Relaxed structures from a DFT study of these cases:
- a single Rh adatom on bare α-Al2O3(0001)
- a 2-atom Rh cluster on bare α-Al2O3(0001)
- a 3-atom Rh cluster on bare α-Al2O3(0001)
- a 4-atom Rh cluster on bare α-Al2O3(0001)
- a 5-atom Rh cluster on bare α-Al2O3(0001)
- a 6-atom Rh cluster on bare α-Al2O3(0001)

They can include metastable forms and reference structures, such as a clean host or a free molecule. Learned potentials proposed many of the starting structures, and made any amorphous part.

A slab (Al56O84Rh5, net moment 5 μB), relaxed in rev-vdW-DF2 with the first 35 atoms held:
145
Lattice="12.5758 0 0 -6.2879 10.891 0 0 0 25.3" pbc="T T F"
Al 0.001 0 2
Al 8.085 1.556 2
Al 3.594 3.112 2
Al -0.897 4.668 2
Al 7.187 6.224 2
Al 2.696 7.78 2
Al -1.796 9.336 2
O 11.002 0.59 2.137
O 1.299 1.069 2.137
O 3.871 1.453 2.137
O 6.511 2.146 2.137
O 9.383 2.625 2.137
O -0.621 3.009 2.137
O 2.019 3.702 2.137
O 4.892 4.181 2.137
O 7.464 4.565 2.137
O -2.472 5.258 2.137
O 0.401 5.737 2.137
O 2.972 6.121 2.137
O 5.612 6.814 2.137
O -4.091 7.293 2.137
O -1.519 7.677 2.137
O 1.121 8.369 2.137
O 3.994 8.848 2.137
O 6.565 9.233 2.137
O -3.37 9.925 2.137
O -0.498 10.404 2.137
O 2.074 10.789 2.137
Al 5.39 1.038 3.002
Al 0.899 2.593 3.002
Al 8.984 4.149 3.002
Al 4.492 5.705 3.002
Al 0.001 7.261 3.002
Al -4.49 8.817 3.002
Al 3.594 10.373 3.002
Al 2.696 0.523 3.305
Al 10.778 2.07 3.295
Al 6.289 3.632 3.308
Al 1.803 5.182 3.3
Al -2.7 6.744 3.303
Al 5.392 8.296 3.304
Al 0.902 9.858 3.307
O 4.27 0.074 4.305
O 6.784 0.556 4.302
O 9.587 0.921 4.287
O -0.211 1.618 4.284
O 2.304 2.123 4.306
O 5.1 2.494 4.311
O 7.859 3.174 4.292
O 10.377 3.667 4.278
O 0.617 4.063 4.291
O 3.378 4.734 4.3
O 5.89 5.228 4.298
O 8.698 5.605 4.298
O -1.105 6.292 4.295
O 1.406 6.789 4.31
O 4.212 7.154 4.297
O 6.981 7.84 4.301
O -3.062 8.335 4.327
O -0.291 8.713 4.321
O 2.464 9.383 4.319
O 4.993 9.881 4.29
O -4.765 10.261 4.296
Al 8.078 1.551 5.19
Al 3.596 3.128 5.221
Al -0.914 4.658 5.151
Al 7.183 6.22 5.207
Al 2.723 7.761 5.223
Al -1.791 9.376 5.222
Al -6.285 10.883 5.174
Al 5.382 1.058 5.636
Al 0.926 2.587 5.632
Al 8.961 4.157 5.635
Al 4.501 5.698 5.627
Al 0.013 7.258 5.553
Al -4.479 8.807 5.626
Al 3.575 10.355 5.631
O 9.189 2.5 6.445
O -0.612 3.233 6.435
O 8.364 0.114 6.53
O 11.183 0.472 6.456
O 1.113 0.95 6.493
O 3.858 1.666 6.537
O 6.678 2.046 6.53
O 2.19 3.614 6.521
O 4.704 4.09 6.54
O 7.449 4.779 6.496
O -2.278 5.155 6.471
O 2.991 6.327 6.521
O 5.789 6.705 6.521
O 8.319 7.19 6.525
O 3.796 8.733 6.512
O 6.574 9.424 6.505
O -3.178 9.794 6.539
O -0.689 10.321 6.524
O 0.227 5.678 6.555
O -1.421 7.807 6.64
O 1.244 8.241 6.59
Al 10.777 2.071 7.32
Al 1.814 5.184 7.545
Al 5.392 8.29 7.52
Al 2.666 0.552 7.555
Al 6.302 3.637 7.552
Al -2.724 6.692 7.56
Al 0.916 9.903 7.581
Al -0.923 4.612 7.717
Al 8.092 1.603 7.804
Al 3.552 3.104 7.84
Al 7.204 6.194 7.818
Al 6.29 10.88 7.761
Al 2.712 7.799 7.859
Al -1.798 9.365 7.859
Al -0.01 7.299 8.276
O 10.478 3.501 8.512
O -0.4 1.565 8.567
O 5.171 9.788 8.648
O 6.987 0.492 8.716
O 9.649 1.138 8.652
O 2.388 2.029 8.694
O 5.096 2.712 8.709
O 7.727 3.115 8.681
O 0.565 4.209 8.708
O 3.17 4.634 8.723
O 6.07 5.113 8.708
O 8.725 5.747 8.664
O -1.247 6.129 8.718
O 1.553 6.667 8.659
O 4.228 7.367 8.712
O 6.793 7.732 8.685
O -2.907 8.209 8.708
O -0.261 8.953 8.688
O 2.346 9.35 8.714
O -4.784 10.477 8.688
O -2.212 10.89 8.718
Al 5.395 1.056 8.893
Al 4.488 5.697 8.858
Al -4.49 8.812 8.851
Al 3.646 10.386 9.124
Al 9.009 4.133 9.287
Al 0.868 2.568 9.358
Rh 10.944 1.933 10.261
Rh -0.6 4.865 10.53
Rh -2.739 4.876 11.514
Rh 0.064 2.921 11.762
Rh 10.231 2.726 12.423

A slab (Al56O84Rh6, net moment 6 μB), relaxed in r2SCAN+rVV10 with the first 35 atoms held:
146
Lattice="12.5758 0 0 -6.2879 10.891 0 0 0 25.3" pbc="T T F"
Al 0.001 0 2
Al 8.085 1.556 2
Al 3.594 3.112 2
Al -0.897 4.668 2
Al 7.187 6.224 2
Al 2.696 7.78 2
Al -1.796 9.336 2
O 11.002 0.59 2.137
O 1.299 1.069 2.137
O 3.871 1.453 2.137
O 6.511 2.146 2.137
O 9.383 2.625 2.137
O -0.621 3.009 2.137
O 2.019 3.702 2.137
O 4.892 4.181 2.137
O 7.464 4.565 2.137
O -2.472 5.258 2.137
O 0.401 5.737 2.137
O 2.972 6.121 2.137
O 5.612 6.814 2.137
O -4.091 7.293 2.137
O -1.519 7.677 2.137
O 1.121 8.369 2.137
O 3.994 8.848 2.137
O 6.565 9.233 2.137
O -3.37 9.925 2.137
O -0.498 10.404 2.137
O 2.074 10.789 2.137
Al 5.39 1.038 3.002
Al 0.899 2.593 3.002
Al 8.984 4.149 3.002
Al 4.492 5.705 3.002
Al 0.001 7.261 3.002
Al -4.49 8.817 3.002
Al 3.594 10.373 3.002
Al 2.696 0.517 3.282
Al 10.782 2.073 3.285
Al 6.29 3.632 3.278
Al 1.796 5.187 3.276
Al -2.695 6.745 3.286
Al 5.391 8.297 3.288
Al 0.898 9.855 3.287
O 4.278 0.056 4.283
O 6.795 0.552 4.28
O 9.597 0.933 4.29
O -0.221 1.613 4.283
O 2.291 2.109 4.255
O 5.109 2.485 4.261
O 7.879 3.175 4.279
O 10.379 3.673 4.279
O 0.603 4.05 4.271
O 3.375 4.741 4.256
O 5.902 5.235 4.277
O 8.697 5.606 4.284
O -1.118 6.289 4.281
O 1.396 6.795 4.282
O 4.208 7.162 4.286
O 6.975 7.846 4.283
O -3.085 8.342 4.296
O -0.286 8.713 4.291
O 2.478 9.392 4.302
O 4.994 9.892 4.295
O -4.778 10.261 4.286
Al 3.588 3.111 5.108
Al 8.087 1.549 5.17
Al -0.903 4.664 5.163
Al 7.19 6.237 5.175
Al 2.696 7.775 5.19
Al -1.79 9.34 5.197
Al 6.29 10.884 5.189
Al 5.392 1.03 5.607
Al 0.879 2.579 5.599
Al 8.993 4.149 5.576
Al 4.499 5.722 5.599
Al -0.009 7.276 5.568
Al -4.491 8.82 5.593
Al 3.601 10.364 5.604
O 1.11 0.95 6.448
O 3.853 1.665 6.419
O 6.72 2.043 6.422
O 2.205 3.587 6.394
O 4.703 4.073 6.394
O 2.96 6.343 6.439
O 8.381 0.1 6.49
O 11.177 0.475 6.499
O 9.199 2.557 6.521
O -0.629 3.235 6.455
O 7.478 4.773 6.474
O -2.307 5.148 6.485
O 0.216 5.659 6.46
O 5.807 6.696 6.483
O 8.303 7.208 6.492
O -1.494 7.888 6.504
O 3.811 8.737 6.514
O 6.591 9.43 6.519
O -3.19 9.826 6.505
O -0.693 10.307 6.489
O 1.263 8.224 6.555
Al 6.266 3.625 7.308
Al 1.805 5.157 7.314
Al 2.691 0.54 7.405
Al 10.812 2.079 7.504
Al -2.694 6.763 7.483
Al 5.387 8.265 7.529
Al 0.896 9.876 7.513
Al 3.589 3.1 7.649
Al -0.893 4.66 7.742
Al 0.013 0.03 7.785
Al 8.074 1.553 7.76
Al 7.163 6.222 7.769
Al 2.742 7.737 7.805
Al -1.789 9.414 7.811
O 5.145 2.644 8.441
O 2.398 2.033 8.524
O 0.657 4.223 8.537
O 3.21 4.663 8.461
O 6.953 0.468 8.608
O 9.604 1.147 8.634
O -0.357 1.565 8.622
O 7.654 3.106 8.648
O -1.996 3.568 8.646
O 6.013 5.089 8.61
O 8.696 5.811 8.621
O -1.283 6.194 8.602
Al 0.005 7.29 8.611
O -2.908 8.261 8.633
O 2.314 9.281 8.645
O 5.177 9.783 8.646
O 4.115 0.092 8.682
Al 9.001 4.154 8.711
O 1.582 6.615 8.677
O 4.238 7.253 8.664
O 6.794 7.737 8.658
O -0.28 8.954 8.662
O -4.734 10.505 8.652
Al -4.495 8.826 8.757
Al 3.597 10.376 8.784
Al 5.484 1.087 9.266
Al 0.865 2.624 9.256
Al 4.451 5.625 9.276
Rh 5.951 3.603 10.231
Rh 1.982 4.912 10.273
Rh 3.132 1.39 10.405
Rh 3.858 3.87 11.416
Rh 1.592 2.812 11.616
Rh 5.206 1.697 11.672

A slab (Al56O84Rh6, net moment 6 μB), relaxed in r2SCAN+rVV10 with the first 35 atoms held:
146
Lattice="12.5758 0 0 -6.2879 10.891 0 0 0 25.3" pbc="T T F"
Al 0.001 0 2
Al 8.085 1.556 2
Al 3.594 3.112 2
Al -0.897 4.668 2
Al 7.187 6.224 2
Al 2.696 7.78 2
Al -1.796 9.336 2
O 11.002 0.59 2.137
O 1.299 1.069 2.137
O 3.871 1.453 2.137
O 6.511 2.146 2.137
O 9.383 2.625 2.137
O -0.621 3.009 2.137
O 2.019 3.702 2.137
O 4.892 4.181 2.137
O 7.464 4.565 2.137
O -2.472 5.258 2.137
O 0.401 5.737 2.137
O 2.972 6.121 2.137
O 5.612 6.814 2.137
O -4.091 7.293 2.137
O -1.519 7.677 2.137
O 1.121 8.369 2.137
O 3.994 8.848 2.137
O 6.565 9.233 2.137
O -3.37 9.925 2.137
O -0.498 10.404 2.137
O 2.074 10.789 2.137
Al 5.39 1.038 3.002
Al 0.899 2.593 3.002
Al 8.984 4.149 3.002
Al 4.492 5.705 3.002
Al 0.001 7.261 3.002
Al -4.49 8.817 3.002
Al 3.594 10.373 3.002
Al 2.697 0.521 3.285
Al 10.783 2.076 3.275
Al 6.289 3.633 3.287
Al 1.799 5.188 3.283
Al -2.696 6.743 3.279
Al 5.39 8.294 3.286
Al 0.897 9.852 3.287
O 4.282 0.065 4.289
O 6.809 0.559 4.311
O 9.584 0.922 4.283
O -0.217 1.605 4.275
O 2.307 2.111 4.283
O 5.112 2.489 4.296
O 7.861 3.18 4.282
O 10.377 3.664 4.254
O 0.621 4.039 4.254
O 3.386 4.734 4.287
O 5.886 5.231 4.283
O 8.685 5.605 4.277
O -1.111 6.292 4.261
O 1.406 6.787 4.283
O 4.197 7.166 4.304
O 6.967 7.841 4.282
O -3.095 8.347 4.278
O -0.281 8.72 4.28
O 2.48 9.398 4.292
O 4.996 9.893 4.279
O -4.773 10.263 4.276
Al -0.893 4.661 5.11
Al 8.089 1.579 5.19
Al 3.601 3.114 5.188
Al 7.174 6.222 5.176
Al 2.679 7.779 5.209
Al -1.792 9.339 5.172
Al -6.271 10.883 5.17
Al 3.593 10.357 5.528
Al 5.399 1.042 5.609
Al 0.919 2.582 5.602
Al 8.966 4.154 5.6
Al 4.49 5.705 5.597
Al 0.002 7.263 5.61
Al -4.492 8.823 5.58
O 9.191 2.508 6.432
O -0.618 3.225 6.392
O 2.217 3.597 6.446
O -2.284 5.149 6.394
O 0.226 5.612 6.42
O -1.538 7.908 6.424
O 11.145 0.463 6.468
O 1.102 0.948 6.458
O 3.884 1.661 6.496
O 6.711 2.035 6.511
O 4.711 4.101 6.516
O 7.465 4.792 6.482
O 2.967 6.331 6.508
O 5.777 6.704 6.493
O 8.297 7.198 6.472
O 1.298 8.239 6.491
O 3.799 8.795 6.523
O 6.58 9.432 6.476
O -3.212 9.803 6.514
O -0.675 10.313 6.495
O 8.466 0.062 6.605
Al 10.793 2.102 7.323
Al -2.681 6.725 7.313
Al 1.78 5.166 7.408
Al 2.675 0.541 7.504
Al 6.32 3.645 7.532
Al 5.378 8.289 7.501
Al 0.872 9.822 7.543
Al -0.886 4.669 7.653
Al 0.005 0.001 7.755
Al 8.098 1.624 7.825
Al 3.564 3.105 7.783
Al 7.2 6.204 7.771
Al 2.61 7.736 7.841
Al -1.793 9.325 7.762
Al 3.541 10.361 8.304
O -1.272 6.245 8.443
O -0.389 1.572 8.536
O -2.05 3.562 8.462
O 0.633 4.167 8.526
O 6.969 0.475 8.647
O 9.659 1.169 8.647
O 2.42 2.015 8.62
O 5.111 2.699 8.643
O 3.154 4.645 8.649
O 8.754 5.772 8.608
O 4.182 7.344 8.632
O 6.792 7.734 8.63
O -0.302 8.89 8.621
O 5.138 9.799 8.575
O -2.205 10.852 8.637
O 7.768 3.16 8.67
O 6.073 5.125 8.659
O 1.448 6.62 8.695
O -2.928 8.187 8.65
O 2.266 9.281 8.654
O -4.784 10.484 8.652
Al 5.381 1.035 8.798
Al 4.486 5.691 8.765
Al -4.506 8.826 8.757
Al 0.893 2.545 9.259
Al 9.077 4.154 9.284
Al -0.096 7.309 9.287
Rh -2.503 6.459 10.236
Rh 10.897 2.312 10.263
Rh 0.799 5.108 10.418
Rh -1.695 4.485 11.387
Rh 0.34 3.047 11.613
Rh -0.497 6.752 11.689

A slab (Al56O84Rh6, net moment 8 μB), relaxed in r2SCAN+rVV10 with the first 35 atoms held:
146
Lattice="12.5758 0 0 -6.2879 10.891 0 0 0 25.3" pbc="T T F"
Al 0.001 0 2
Al 8.085 1.556 2
Al 3.594 3.112 2
Al -0.897 4.668 2
Al 7.187 6.224 2
Al 2.696 7.78 2
Al -1.796 9.336 2
O 11.002 0.59 2.137
O 1.299 1.069 2.137
O 3.871 1.453 2.137
O 6.511 2.146 2.137
O 9.383 2.625 2.137
O -0.621 3.009 2.137
O 2.019 3.702 2.137
O 4.892 4.181 2.137
O 7.464 4.565 2.137
O -2.472 5.258 2.137
O 0.401 5.737 2.137
O 2.972 6.121 2.137
O 5.612 6.814 2.137
O -4.091 7.293 2.137
O -1.519 7.677 2.137
O 1.121 8.369 2.137
O 3.994 8.848 2.137
O 6.565 9.233 2.137
O -3.37 9.925 2.137
O -0.498 10.404 2.137
O 2.074 10.789 2.137
Al 5.39 1.038 3.002
Al 0.899 2.593 3.002
Al 8.984 4.149 3.002
Al 4.492 5.705 3.002
Al 0.001 7.261 3.002
Al -4.49 8.817 3.002
Al 3.594 10.373 3.002
Al 2.695 0.52 3.283
Al 10.784 2.076 3.284
Al 6.286 3.631 3.286
Al 1.796 5.185 3.287
Al -2.694 6.742 3.279
Al 5.394 8.297 3.287
Al 0.897 9.856 3.275
O 4.277 0.074 4.257
O 6.803 0.565 4.276
O 9.595 0.937 4.279
O -0.22 1.608 4.298
O 2.293 2.12 4.285
O 5.103 2.497 4.286
O 7.871 3.182 4.279
O 10.387 3.67 4.282
O 0.613 4.038 4.281
O 3.377 4.736 4.296
O 5.891 5.229 4.291
O 8.693 5.594 4.281
O -1.112 6.276 4.278
O 1.401 6.774 4.281
O 4.2 7.17 4.308
O 6.965 7.843 4.278
O -3.094 8.338 4.263
O -0.278 8.711 4.256
O 2.494 9.394 4.281
O 4.994 9.898 4.287
O -4.78 10.271 4.28
Al -1.793 9.344 5.115
Al 8.083 1.573 5.17
Al 3.587 3.114 5.192
Al -0.888 4.657 5.173
Al 7.183 6.227 5.175
Al 2.678 7.772 5.187
Al -6.277 10.879 5.2
Al 3.608 10.378 5.527
Al 5.385 1.06 5.605
Al 0.901 2.59 5.596
Al 8.979 4.146 5.579
Al 4.487 5.706 5.608
Al 0.006 7.244 5.599
Al -4.494 8.821 5.609
O 8.296 7.165 6.431
O -1.519 7.895 6.402
O 1.317 8.26 6.43
O -3.174 9.834 6.427
O -0.686 10.3 6.399
O 8.401 0.085 6.468
O 11.144 0.45 6.518
O 1.116 0.964 6.497
O 3.861 1.671 6.459
O 6.713 2.034 6.462
O 9.203 2.541 6.477
O -0.611 3.211 6.487
O 2.18 3.585 6.513
O 4.709 4.085 6.499
O 7.498 4.765 6.525
O -2.299 5.146 6.475
O 0.204 5.625 6.48
O 2.97 6.347 6.507
O 5.784 6.702 6.492
O 6.578 9.448 6.471
O 3.798 8.845 6.589
Al -2.685 6.769 7.314
Al 0.871 9.851 7.318
Al 2.712 0.506 7.441
Al 10.792 2.072 7.496
Al 6.278 3.6 7.509
Al 1.774 5.202 7.526
Al 5.432 8.292 7.533
Al -1.805 9.352 7.661
Al 8.079 1.56 7.756
Al 3.615 3.083 7.787
Al -0.884 4.687 7.763
Al 7.196 6.237 7.768
Al 2.638 7.754 7.814
Al -6.221 10.845 7.816
Al 3.627 10.34 8.318
O 6.925 0.427 8.543
O -2.968 8.228 8.469
O -0.262 8.885 8.467
O 9.605 1.112 8.575
O -0.373 1.509 8.623
O 5.131 2.636 8.626
O -2.009 3.575 8.625
O 3.195 4.631 8.642
O 6.08 5.112 8.64
O -1.282 6.251 8.603
O 4.194 7.353 8.64
O 6.827 7.749 8.617
O 2.248 9.332 8.635
O 5.199 9.768 8.643
O -4.686 10.397 8.645
O -2.138 10.889 8.565
O 2.483 1.97 8.657
O 7.684 3.061 8.653
Al 8.981 4.133 8.734
O 0.611 4.252 8.655
O 8.753 5.825 8.664
O 1.475 6.698 8.663
Al 0.911 2.592 8.764
Al 4.5 5.698 8.799
Al 5.431 1.044 9.255
Al -0.036 7.329 9.278
Al -4.495 8.75 9.262
Rh -2.524 7.015 10.23
Rh 0.631 9.789 10.246
Rh -2.902 10.503 10.603
Rh -1.137 8.627 11.483
Rh 5.419 0.301 11.662
Rh -3.796 8.538 11.677

A slab (Al56O84Rh6, net moment 6 μB), relaxed in r2SCAN+rVV10 with the first 35 atoms held:
146
Lattice="12.5758 0 0 -6.2879 10.891 0 0 0 25.3" pbc="T T F"
Al 0.001 0 2
Al 8.085 1.556 2
Al 3.594 3.112 2
Al -0.897 4.668 2
Al 7.187 6.224 2
Al 2.696 7.78 2
Al -1.796 9.336 2
O 11.002 0.59 2.137
O 1.299 1.069 2.137
O 3.871 1.453 2.137
O 6.511 2.146 2.137
O 9.383 2.625 2.137
O -0.621 3.009 2.137
O 2.019 3.702 2.137
O 4.892 4.181 2.137
O 7.464 4.565 2.137
O -2.472 5.258 2.137
O 0.401 5.737 2.137
O 2.972 6.121 2.137
O 5.612 6.814 2.137
O -4.091 7.293 2.137
O -1.519 7.677 2.137
O 1.121 8.369 2.137
O 3.994 8.848 2.137
O 6.565 9.233 2.137
O -3.37 9.925 2.137
O -0.498 10.404 2.137
O 2.074 10.789 2.137
Al 5.39 1.038 3.002
Al 0.899 2.593 3.002
Al 8.984 4.149 3.002
Al 4.492 5.705 3.002
Al 0.001 7.261 3.002
Al -4.49 8.817 3.002
Al 3.594 10.373 3.002
Al 2.697 0.521 3.287
Al 10.78 2.073 3.276
Al 6.288 3.631 3.286
Al 1.8 5.188 3.282
Al -2.694 6.743 3.279
Al 5.388 8.297 3.285
Al 0.898 9.851 3.286
O 4.27 0.061 4.298
O 6.789 0.558 4.293
O 9.591 0.926 4.278
O -0.212 1.613 4.277
O 2.305 2.115 4.292
O 5.099 2.487 4.294
O 7.861 3.175 4.281
O 10.379 3.667 4.26
O 0.622 4.041 4.259
O 3.382 4.73 4.283
O 5.889 5.228 4.281
O 8.687 5.605 4.28
O -1.112 6.294 4.262
O 1.406 6.786 4.278
O 4.206 7.159 4.284
O 6.971 7.843 4.287
O -3.094 8.348 4.284
O -0.284 8.719 4.279
O 2.486 9.4 4.279
O 5 9.893 4.283
O -4.774 10.267 4.286
Al -0.89 4.67 5.107
Al 0.007 0.001 5.167
Al 8.08 1.552 5.177
Al 3.595 3.122 5.194
Al 7.173 6.219 5.176
Al 2.695 7.78 5.181
Al -1.788 9.333 5.182
Al 5.383 1.042 5.602
Al 0.921 2.592 5.602
Al 8.963 4.149 5.595
Al 4.491 5.703 5.59
Al 0.017 7.269 5.611
Al -4.493 8.821 5.575
Al 3.584 10.358 5.575
O 9.187 2.504 6.423
O -0.616 3.224 6.41
O -2.285 5.151 6.404
O 0.222 5.614 6.426
O -1.527 7.902 6.437
O 8.396 0.104 6.519
O 11.175 0.473 6.462
O 1.103 0.964 6.481
O 3.869 1.659 6.51
O 6.684 2.035 6.5
O 2.198 3.603 6.481
O 4.707 4.094 6.503
O 7.467 4.791 6.479
O 2.986 6.331 6.479
O 5.787 6.699 6.483
O 8.307 7.203 6.486
O 1.317 8.273 6.455
O 3.814 8.762 6.488
O 6.584 9.434 6.492
O -3.226 9.784 6.548
O -0.69 10.314 6.498
Al 10.774 2.087 7.289
Al -2.67 6.725 7.336
Al 2.681 0.539 7.518
Al 6.307 3.637 7.512
Al 1.788 5.213 7.461
Al 5.383 8.289 7.48
Al 0.893 9.831 7.504
Al -0.897 4.678 7.639
Al 0.007 0.01 7.751
Al 8.09 1.594 7.777
Al 3.563 3.118 7.786
Al 7.201 6.2 7.769
Al 2.658 7.772 7.771
Al -1.765 9.309 7.786
O 10.489 3.555 8.441
O -1.258 6.235 8.486
O 6.977 0.459 8.638
O 9.651 1.174 8.647
O -0.4 1.575 8.585
O 5.104 2.696 8.64
O 7.734 3.123 8.631
O 0.584 4.242 8.612
O 3.168 4.648 8.644
O 8.757 5.761 8.615
O 1.517 6.672 8.587
O 4.204 7.365 8.623
O 6.802 7.738 8.615
O -0.26 8.866 8.613
O 2.293 9.3 8.647
O 5.171 9.8 8.615
O -2.196 10.846 8.646
O 2.419 2.03 8.66
O 6.068 5.123 8.651
O -2.908 8.17 8.675
Al -4.488 8.831 8.664
Al 3.588 10.372 8.728
O -4.782 10.495 8.654
Al 5.392 1.034 8.773
Al 4.483 5.706 8.766
Al 0.891 2.604 9.186
Al 9.001 4.123 9.278
Al 0.021 7.267 9.253
Rh 11.021 2.513 10.191
Rh -2.537 6.443 10.283
Rh -0.169 4.607 10.683
Rh 10.053 4.31 11.607
Rh -0.518 6.76 11.609
Rh -0.584 2.845 12.369

A slab (Al56O84Rh6, net moment 6 μB), relaxed in r2SCAN+rVV10 with the first 35 atoms held:
146
Lattice="12.5758 0 0 -6.2879 10.891 0 0 0 25.3" pbc="T T F"
Al 0.001 0 2
Al 8.085 1.556 2
Al 3.594 3.112 2
Al -0.897 4.668 2
Al 7.187 6.224 2
Al 2.696 7.78 2
Al -1.796 9.336 2
O 11.002 0.59 2.137
O 1.299 1.069 2.137
O 3.871 1.453 2.137
O 6.511 2.146 2.137
O 9.383 2.625 2.137
O -0.621 3.009 2.137
O 2.019 3.702 2.137
O 4.892 4.181 2.137
O 7.464 4.565 2.137
O -2.472 5.258 2.137
O 0.401 5.737 2.137
O 2.972 6.121 2.137
O 5.612 6.814 2.137
O -4.091 7.293 2.137
O -1.519 7.677 2.137
O 1.121 8.369 2.137
O 3.994 8.848 2.137
O 6.565 9.233 2.137
O -3.37 9.925 2.137
O -0.498 10.404 2.137
O 2.074 10.789 2.137
Al 5.39 1.038 3.002
Al 0.899 2.593 3.002
Al 8.984 4.149 3.002
Al 4.492 5.705 3.002
Al 0.001 7.261 3.002
Al -4.49 8.817 3.002
Al 3.594 10.373 3.002
Al 2.7 0.519 3.283
Al 10.776 2.076 3.285
Al 6.288 3.629 3.285
Al 1.799 5.186 3.286
Al -2.693 6.744 3.285
Al 5.389 8.295 3.271
Al 0.898 9.856 3.284
O 4.278 0.065 4.283
O 6.787 0.563 4.282
O 9.591 0.939 4.285
O -0.207 1.628 4.279
O 2.302 2.122 4.297
O 5.103 2.484 4.281
O 7.875 3.17 4.29
O 10.393 3.669 4.297
O 0.611 4.047 4.297
O 3.372 4.722 4.291
O 5.895 5.215 4.268
O 8.704 5.593 4.277
O -1.116 6.285 4.291
O 1.392 6.782 4.278
O 4.199 7.149 4.263
O 6.979 7.844 4.265
O -3.084 8.344 4.289
O -0.292 8.713 4.289
O 2.468 9.402 4.267
O 4.991 9.9 4.261
O -4.769 10.281 4.269
Al -0.003 0.004 5.123
Al 7.193 6.215 5.144
Al 2.686 7.777 5.143
Al 8.074 1.553 5.192
Al 3.608 3.104 5.197
Al -0.896 4.675 5.195
Al -1.791 9.348 5.189
Al 5.395 1.04 5.588
Al 0.911 2.605 5.582
Al 8.986 4.136 5.593
Al 4.475 5.679 5.602
Al -0.01 7.264 5.59
Al -4.461 8.812 5.596
Al 3.574 10.398 5.596
O 11.197 0.492 6.445
O 5.805 6.697 6.388
O 3.791 8.736 6.384
O 6.576 9.467 6.391
O 8.354 0.115 6.466
O 1.132 0.984 6.502
O 3.892 1.657 6.498
O 6.677 2.031 6.499
O 9.206 2.521 6.505
O -0.582 3.195 6.53
O 2.188 3.593 6.526
O 4.702 4.064 6.467
O 7.474 4.762 6.479
O -2.303 5.133 6.5
O 0.214 5.655 6.502
O 2.974 6.346 6.47
O 8.292 7.182 6.463
O -1.522 7.886 6.498
O 1.282 8.262 6.48
O -3.195 9.826 6.484
O -0.689 10.32 6.498
Al 5.386 8.293 7.17
Al 2.716 0.523 7.482
Al 10.764 2.035 7.516
Al 6.275 3.644 7.498
Al 1.839 5.214 7.525
Al -2.724 6.758 7.495
Al 0.908 9.86 7.488
Al 7.159 6.211 7.719
Al 2.699 7.8 7.72
Al 6.288 10.881 7.673
Al 8.104 1.533 7.787
Al 3.61 3.162 7.804
Al -0.897 4.674 7.78
Al -1.828 9.327 7.782
O 5.064 9.768 8.42
O 4.282 7.345 8.51
O 6.781 7.826 8.483
O 6.966 0.439 8.646
O 2.474 2.004 8.633
Al 0.891 2.604 8.614
O 7.689 3.077 8.633
O -2.017 3.547 8.643
O 0.633 4.275 8.646
O 6.027 5.152 8.591
O 8.67 5.821 8.636
O -1.312 6.199 8.639
O 1.599 6.705 8.643
O -2.962 8.233 8.643
O -0.287 8.923 8.631
O 2.328 9.312 8.594
O -2.216 10.857 8.65
Al 5.386 1.034 8.715
O 9.618 1.073 8.652
O -0.379 1.467 8.655
O 5.118 2.701 8.653
Al 8.981 4.157 8.747
O 3.257 4.702 8.658
Al 0.002 7.262 8.728
O -4.815 10.413 8.655
Al -4.483 8.755 9.228
Al 3.563 10.347 9.219
Al 4.532 5.73 9.257
Rh 5.377 8.412 9.93
Rh -5.732 10.34 10.657
Rh 3.69 9.099 11.554
Rh 4.8 6.76 11.654
Rh 6.971 8.038 11.848
Rh 5.587 9.967 12.631
